Relaxed surfaces of Zr2Cu2Si3 (P4/nmm)

Miller indices refer to the conventional cell with roughly a = 3.7 Å, c = 15.2 Å. A slab's termination, or an adsorbate's site, needn't be the most stable one. Unless it was free, the lattice is the bulk crystal's, which may come from another functional.

A (001) slab (8 Cu, 12 Si and 8 Zr atoms), relaxed in r2SCAN:
28
Lattice="3.7206 0 0 0 7.4412 0 0 0 30.7081" pbc="T T F"
Si 2.79 2.285 7.196
Si 0.93 2.995 8.329
Zr 2.79 4.564 9.636
Zr 2.79 1.039 9.666
Si 0.93 6.511 10.327
Si 0.93 2.78 10.695
Cu 0.93 0.843 12.026
Cu 0.93 4.73 12.001
Cu 2.79 6.505 11.955
Cu 2.79 2.788 12.074
Si 2.79 0.905 13.583
Si 2.79 4.67 13.564
Zr 0.93 2.788 14.344
Zr 0.93 6.513 14.356
Zr 2.79 0.933 16.364
Zr 2.79 4.649 16.352
Si 0.93 2.816 17.125
Si 0.93 6.492 17.145
Cu 0.93 0.933 18.634
Cu 2.79 2.877 18.682
Cu 2.79 6.431 18.707
Cu 0.93 4.656 18.753
Si 2.79 0.94 20.013
Si 2.79 4.65 20.382
Zr 0.93 2.682 21.042
Zr 0.93 6.598 21.072
Si 2.79 0.726 22.379
Si 0.93 1.436 23.512

A (001) slab (4 Cu, 6 Si and 4 Zr atoms), relaxed in r2SCAN with the first 6 atoms held:
14
Lattice="3.7206 0 0 0 3.7206 0 0 0 29.2029" pbc="T T F"
Zr 2.79 2.79 11.828
Si 0.93 0.93 12.595
Cu 2.79 0.93 14.148
Cu 0.93 2.79 14.148
Si 2.79 2.79 15.653
Zr 0.93 0.93 16.545
Cu 2.79 0.93 7.612
Cu 0.93 2.79 7.612
Si 2.79 2.79 9.086
Zr 0.93 0.93 9.812
Si 2.79 0.93 18.663
Si 0.93 2.79 18.663
Zr 2.79 2.79 20.802
Si 0.93 0.93 21.226

A (112) slab (20 Cu, 30 Si and 20 Zr atoms), relaxed in r2SCAN:
70
Lattice="5.2617 0 0 0 16.5659 0 0 0 27.4731" pbc="T T F"
Si 2.631 12.358 7.524
Si 0 5.457 8.114
Zr 0 13.234 8.304
Si 2.631 14.56 8.276
Zr 2.631 6.015 8.449
Cu 1.33 10.639 8.526
Cu 3.932 10.639 8.526
Cu 1.308 3.519 8.918
Cu 3.954 3.519 8.918
Si 2.631 8.7 9.032
Zr 0 8 9.088
Zr 2.631 0.708 9.544
Si 0 1.652 9.559
Si 1.221 14.884 10.211
Si 4.04 14.884 10.211
Si 0 11.541 10.258
Zr 2.631 12.486 10.577
Si 2.631 4.522 10.673
Zr 0 5.247 10.907
Cu 1.341 9.731 10.998
Cu 3.921 9.731 10.998
Cu 1.283 2.642 11.401
Cu 3.978 2.642 11.401
Zr 2.631 7.173 11.521
Si 0 7.85 11.785
Zr 0 16.548 11.968
Si 2.631 0.826 12.223
Si 1.332 14.048 12.53
Si 3.93 14.048 12.53
Si 2.631 10.718 12.739
Zr 0 11.594 13.067
Si 0 3.699 13.19
Zr 2.631 4.386 13.402
Cu 1.315 8.899 13.524
Cu 3.947 8.899 13.524
Cu 1.316 1.818 13.949
Cu 3.946 1.818 13.949
Zr 0 6.331 14.071
Si 2.631 7.018 14.283
Zr 2.631 15.689 14.406
Si 0 -0.001 14.734
Si 1.299 13.235 14.943
Si 3.963 13.235 14.943
Si 0 9.891 15.25
Zr 2.631 10.734 15.505
Si 2.631 2.866 15.688
Zr 0 3.544 15.953
Cu 1.347 8.075 16.072
Cu 3.914 8.075 16.073
Cu 1.29 0.986 16.475
Cu 3.972 0.986 16.475
Zr 2.631 5.469 16.566
Si 0 6.195 16.801
Zr 0 14.797 16.896
Si 2.631 15.741 17.215
Si 1.41 12.398 17.262
Si 3.852 12.398 17.262
Si 2.631 9.064 17.914
Zr 0 10.009 17.929
Si 0 2.016 18.441
Zr 2.631 2.717 18.385
Cu 1.323 7.198 18.555
Cu 3.939 7.198 18.555
Cu 1.301 0.078 18.947
Cu 3.961 0.078 18.947
Zr 0 4.702 19.024
Si 0 12.723 19.197
Zr 2.631 14.049 19.169
Si 2.631 5.26 19.359
Si 0 14.925 19.949

A (114) slab (20 Cu, 30 Si and 20 Zr atoms), relaxed in r2SCAN:
70
Lattice="5.2617 0 0 0 18.9073 0 0 0 25.9285" pbc="T T F"
Si 2.63 5.897 7.576
Cu 1.31 3.812 7.813
Cu 3.951 3.812 7.813
Zr 0 1.217 7.853
Si 2.631 1.829 7.973
Zr 0 6.338 8.067
Si 0 17.565 8.838
Zr 2.63 8.111 9.145
Si 0 12.837 9.063
Si -0.001 8.793 9.335
Cu 1.302 10.79 9.341
Cu 3.959 10.79 9.341
Zr 2.63 13.366 9.659
Si 0 4.308 9.793
Si 1.391 15.823 9.757
Si 3.871 15.822 9.756
Zr 2.631 18.417 9.831
Cu 1.374 2.334 10.043
Cu 3.888 2.334 10.043
Zr 2.631 4.968 10.212
Si 0 0.462 10.424
Si 2.631 11.228 11.247
Zr 0 6.662 11.289
Cu 1.293 9.282 11.484
Cu 3.968 9.282 11.484
Si 2.631 7.257 11.724
Zr 0 12.011 11.778
Si 1.313 14.495 11.896
Si 3.948 14.495 11.896
Si 2.631 2.875 12.031
Zr 0 17.012 11.952
Cu 1.343 0.83 12.274
Cu 3.919 0.83 12.274
Zr 0 3.47 12.403
Si 2.631 17.747 12.483
Si 0 9.818 13.445
Zr 2.631 5.188 13.526
Cu 1.288 7.827 13.655
Cu 3.973 7.827 13.655
Si 0 5.782 13.897
Zr 2.631 10.553 13.977
Si 1.318 13.07 14.032
Si 3.944 13.07 14.032
Si 0 1.401 14.205
Zr 2.631 15.554 14.15
Cu 1.337 18.283 14.444
Cu 3.925 18.283 14.444
Zr 2.631 1.996 14.64
Si 0 16.337 14.681
Si 2.631 8.196 15.505
Zr 0 3.689 15.717
Cu 1.257 6.324 15.885
Cu 4.005 6.324 15.885
Si 2.631 4.349 16.136
Zr 0 9.147 16.097
Si 1.24 11.742 16.172
Si 4.022 11.742 16.172
Zr 0 14.199 16.269
Cu 1.329 16.775 16.587
Cu 3.933 16.775 16.587
Si 2.631 18.771 16.594
Zr 0.001 0.547 16.784
Si 2.631 14.727 16.865
Si 2.631 10 17.091
Zr 2.631 2.319 17.861
Si 0 6.828 17.956
Cu 1.321 4.846 18.115
Cu 3.941 4.846 18.115
Zr 2.631 7.44 18.076
Si 0 2.76 18.353

A (113) slab (20 Cu, 30 Si and 20 Zr atoms), relaxed in r2SCAN:
70
Lattice="5.2617 0 0 2.6308 17.5795 0 0 0 25.994" pbc="T T F"
Si 5.262 5.024 7.472
Zr 2.631 5.523 7.898
Cu 1.305 2.974 7.972
Cu 3.957 2.974 7.972
Si 2.631 12.229 8.124
Zr 2.631 0.117 8.276
Si 5.262 1.038 8.337
Si 4.015 15.081 8.462
Si 6.509 15.081 8.462
Cu 3.914 10.099 8.582
Cu 6.609 10.099 8.582
Zr 5.262 12.658 8.638
Zr 5.262 7.41 8.779
Si 2.631 8.105 8.874
Si 2.631 3.69 9.848
Zr 5.262 4.382 10.199
Cu 1.291 1.719 10.309
Cu 3.97 1.719 10.309
Zr 2.631 16.536 10.346
Si 5.262 10.704 10.429
Si 3.959 14.014 10.716
Si 6.564 14.014 10.716
Cu 1.343 8.809 10.93
Cu 3.919 8.809 10.93
Zr 2.631 11.537 10.908
Si 5.262 17.333 10.857
Zr 2.631 6.191 11.075
Si 5.262 6.836 11.435
Si 5.262 2.501 12.22
Zr 2.631 3.142 12.528
Cu 1.308 0.505 12.68
Cu 3.953 0.505 12.68
Si 2.631 9.549 12.83
Zr 5.262 15.373 12.834
Si 3.977 12.855 12.997
Si 6.546 12.855 12.997
Zr 5.262 10.337 13.16
Si 2.631 16.16 13.164
Cu 1.322 7.625 13.314
Cu 3.939 7.625 13.314
Zr 5.262 4.988 13.466
Si 2.631 5.629 13.774
Si 2.631 1.294 14.559
Zr 5.262 1.939 14.919
Si 5.262 8.376 15.137
Zr 2.631 14.172 15.086
Cu 3.919 16.901 15.064
Cu 6.605 16.901 15.064
Si 3.959 11.696 15.278
Si 6.564 11.696 15.278
Zr 2.631 9.174 15.648
Si 5.262 15.005 15.565
Cu 1.339 6.412 15.685
Cu 3.922 6.412 15.685
Zr 2.631 3.749 15.795
Si 5.262 4.44 16.146
Si 5.262 0.025 17.12
Zr 2.631 0.72 17.215
Zr 5.262 13.052 17.356
Cu 3.914 15.61 17.412
Cu 6.609 15.61 17.412
Si 4.015 10.629 17.532
Si 6.509 10.629 17.532
Si 2.631 7.092 17.657
Zr 5.262 8.013 17.718
Si 2.631 13.48 17.87
Cu 1.326 5.156 18.022
Cu 3.936 5.156 18.022
Zr 5.262 2.608 18.096
Si 2.631 3.106 18.522

A (110) slab (16 Cu, 24 Si and 16 Zr atoms), relaxed in r2SCAN:
56
Lattice="5.2617 0 0 0 15.7081 0 0 0 25.5234" pbc="T T F"
Cu 1.36 4.653 7.591
Cu 3.902 4.653 7.591
Si 0 0.735 8.538
Si 0 3.084 8.509
Si 2.631 6.377 8.497
Zr 0 6.977 8.827
Si 0 9.661 8.763
Si 2.631 12.698 8.786
Zr 2.631 9.044 8.878
Zr 2.631 2.028 8.974
Zr 0 13.547 9.004
Cu 1.314 4.579 10.051
Cu 3.948 4.579 10.051
Cu 1.317 11.197 10.078
Cu 3.945 11.196 10.078
Si 1.414 15.61 10.296
Si 3.848 15.61 10.296
Zr 0 2.108 11.349
Si 2.631 3.088 11.372
Si 0 6.125 11.398
Zr 2.631 6.856 11.383
Zr 0 8.901 11.438
Si 2.631 9.63 11.489
Si 0 12.614 11.509
Zr 2.631 13.498 11.534
Cu 1.313 4.553 12.698
Cu 3.949 4.553 12.698
Si 1.302 0 12.762
Si 3.959 0 12.762
Cu 1.313 11.155 12.825
Cu 3.948 11.155 12.825
Zr 2.631 2.21 13.99
Si 0 3.094 14.015
Si 2.631 6.078 14.034
Zr 0 6.807 14.086
Zr 2.631 8.852 14.14
Si 0 9.583 14.125
Si 2.631 12.62 14.151
Zr 0 13.601 14.174
Si 1.413 0.098 15.228
Si 3.848 0.098 15.228
Cu 1.317 4.512 15.446
Cu 3.944 4.512 15.446
Cu 1.313 11.129 15.473
Cu 3.948 11.129 15.473
Zr 0 2.161 16.519
Zr 2.631 13.68 16.55
Zr 2.631 6.664 16.646
Si 2.631 3.01 16.738
Zr 0 8.731 16.696
Si 0 6.048 16.761
Si 2.63 9.331 17.026
Si 0 12.625 17.014
Si 0 14.973 16.985
Cu 1.36 11.055 17.932
Cu 3.902 11.055 17.933

A (103) slab (16 Cu, 24 Si and 16 Zr atoms), relaxed in r2SCAN:
56
Lattice="3.7206 0 0 0 19.2699 0 0 0 26.7788" pbc="T T F"
Zr 2.79 3.952 7.636
Cu 2.79 0.975 7.821
Si 0.93 2.269 8.405
Si 2.79 14.252 8.366
Si 2.79 17.989 8.352
Cu 2.79 8.539 8.556
Zr 2.79 11.602 8.645
Si 2.79 6.258 8.934
Si 0.93 9.76 9.087
Cu 0.93 19.142 9.173
Zr 0.93 16.148 9.406
Si 0.93 13.376 9.717
Cu 0.93 7.472 9.866
Zr 0.93 4.504 10.124
Zr 2.79 1.802 10.471
Cu 2.79 18.096 10.752
Zr 2.79 9.483 11.33
Si 2.79 12.276 11.281
Cu 2.79 6.43 11.37
Si 2.79 15.775 11.408
Si 0.93 0.115 11.612
Si 2.79 4.072 12.088
Si 0.93 7.649 12.263
Cu 0.93 17.036 12.274
Zr 0.93 14.01 12.514
Si 0.93 11.19 12.661
Cu 0.93 5.348 12.965
Zr 0.93 2.389 13.2
Zr 2.79 18.91 13.579
Cu 2.79 15.951 13.813
Si 2.79 10.109 14.117
Zr 2.79 7.289 14.265
Cu 2.79 4.263 14.505
Si 2.79 13.651 14.516
Si 0.93 17.227 14.69
Si 2.79 1.914 15.167
Si 0.93 5.525 15.371
Zr 0.93 11.816 15.449
Cu 0.93 14.869 15.408
Si 0.93 9.023 15.498
Cu 0.93 3.203 16.026
Zr 0.93 0.227 16.307
Zr 2.79 16.795 16.654
Cu 2.79 13.827 16.913
Si 2.79 7.923 17.061
Zr 2.79 5.151 17.372
Cu 2.79 2.158 17.606
Si 2.79 11.539 17.692
Si 0.93 15.042 17.845
Zr 0.93 9.697 18.134
Cu 0.93 12.76 18.222
Si 0.93 3.31 18.427
Si 0.93 7.047 18.413
Si 2.79 19.03 18.374
Cu 0.93 1.054 18.957
Zr 0.93 17.347 19.143

A (111) slab (16 Cu, 24 Si and 16 Zr atoms), relaxed in r2SCAN:
56
Lattice="5.2617 0 0 2.6308 15.9269 0 0 0 24.6742" pbc="T T F"
Si 2.631 2.792 7.603
Zr 5.262 1.951 7.751
Cu 3.966 11.023 7.866
Cu 6.557 11.023 7.866
Si 5.262 5.799 8.09
Zr 2.631 6.427 8.333
Si 2.631 9.162 8.418
Zr 5.262 8.429 8.623
Si 3.915 15.501 8.677
Si 6.608 15.501 8.677
Si 5.262 12.688 8.866
Cu 1.311 4.058 9.133
Cu 3.951 4.058 9.133
Zr 2.631 13.216 9.471
Zr 2.631 1.499 10.148
Cu 3.952 10.546 10.233
Cu 6.571 10.546 10.233
Si 5.262 2.379 10.337
Si 2.631 5.339 10.781
Zr 5.262 6.079 10.861
Zr 2.631 8.083 11.149
Si 3.928 15.099 11.095
Si 6.595 15.099 11.095
Si 5.262 8.821 11.298
Cu 1.325 3.613 11.843
Cu 3.937 3.613 11.843
Si 2.631 11.811 11.768
Zr 5.262 12.728 11.831
Zr 5.262 1.026 12.843
Cu 3.937 10.141 12.831
Cu 6.587 10.141 12.831
Si 2.631 1.943 12.906
Si 5.262 4.933 13.376
Zr 2.631 5.671 13.525
Si 3.964 14.582 13.579
Si 6.559 14.582 13.579
Zr 5.262 7.676 13.813
Si 2.631 8.415 13.893
Si 5.262 11.375 14.337
Cu 1.31 3.208 14.441
Cu 3.952 3.208 14.441
Zr 2.631 12.255 14.526
Zr 2.631 0.538 15.203
Cu 3.951 9.696 15.541
Cu 6.572 9.696 15.541
Si 5.262 1.066 15.809
Si 3.977 14.18 15.998
Si 6.546 14.18 15.998
Zr 5.262 5.325 16.051
Si 2.631 4.592 16.256
Zr 2.631 7.328 16.341
Si 5.262 7.955 16.584
Cu 1.295 2.731 16.808
Cu 3.966 2.731 16.808
Zr 5.262 11.803 16.923
Si 2.631 10.962 17.071

A (105) slab (20 Cu, 30 Si and 20 Zr atoms), relaxed in r2SCAN with the first 25 atoms held:
70
Lattice="3.7206 0 0 0 24.3478 0 0 0 27.141" pbc="T T F"
Zr 2.79 5.13 11.533
Zr 0.93 22.17 11.53
Zr 0.93 7.847 11.868
Zr 2.79 15.154 11.871
Si 0.93 3.213 12.147
Cu 0.93 0.791 12.161
Si 2.79 17.952 12.301
Cu 0.93 10.765 12.44
Si 0.93 13.157 12.39
Si 2.79 21.325 13.412
Cu 2.79 23.717 13.362
Si 0.93 16.53 13.501
Cu 2.79 9.344 13.64
Si 2.79 6.921 13.654
Zr 2.79 2.287 13.934
Zr 0.93 19.328 13.93
Zr 0.93 5.004 14.268
Zr 2.79 12.311 14.272
Si 0.93 0.371 14.548
Cu 0.93 22.296 14.562
Si 2.79 15.109 14.701
Cu 0.93 7.922 14.84
Si 0.93 10.315 14.79
Si 2.79 18.482 15.812
Cu 2.79 20.874 15.762
Si 0.93 21.631 8.437
Si 2.79 2.627 8.567
Cu 2.79 4.982 8.731
Si 2.79 12.621 8.898
Cu 2.79 14.953 8.956
Zr 0.93 0.636 9.179
Zr 2.79 8.005 9.212
Si 2.79 22.951 9.236
Zr 0.93 10.711 9.517
Si 0.93 6.117 9.633
Zr 2.79 17.908 9.621
Cu 0.93 3.571 9.701
Si 0.93 16.024 9.813
Cu 0.93 13.598 9.976
Si 2.79 20.598 9.985
Cu 2.79 2.247 10.939
Si 2.79 24.279 11.143
Si 0.93 19.298 11.154
Si 2.79 9.77 11.257
Cu 2.79 12.193 11.264
Si 0.93 13.725 15.828
Cu 2.79 6.502 16.034
Si 2.79 4.051 16.056
Zr 2.79 23.778 16.332
Zr 0.93 16.488 16.365
Zr 2.79 9.526 16.646
Zr 0.93 2.14 16.722
Cu 0.93 19.443 16.931
Si 0.93 21.865 16.94
Si 2.79 12.284 17.087
Cu 0.93 5.039 17.198
Si 0.93 7.497 17.259
Si 0.93 11.078 18.172
Cu 2.79 18.05 18.235
Si 2.79 15.635 18.424
Cu 2.79 3.605 18.477
Zr 0.93 13.74 18.537
Si 2.79 1.108 18.585
Zr 2.79 20.929 18.676
Zr 2.79 6.373 18.876
Zr 0.93 23.575 19.02
Cu 0.93 16.701 19.263
Si 0.93 19.027 19.302
Cu 0.93 2.213 19.507
Si 0.93 4.566 19.595
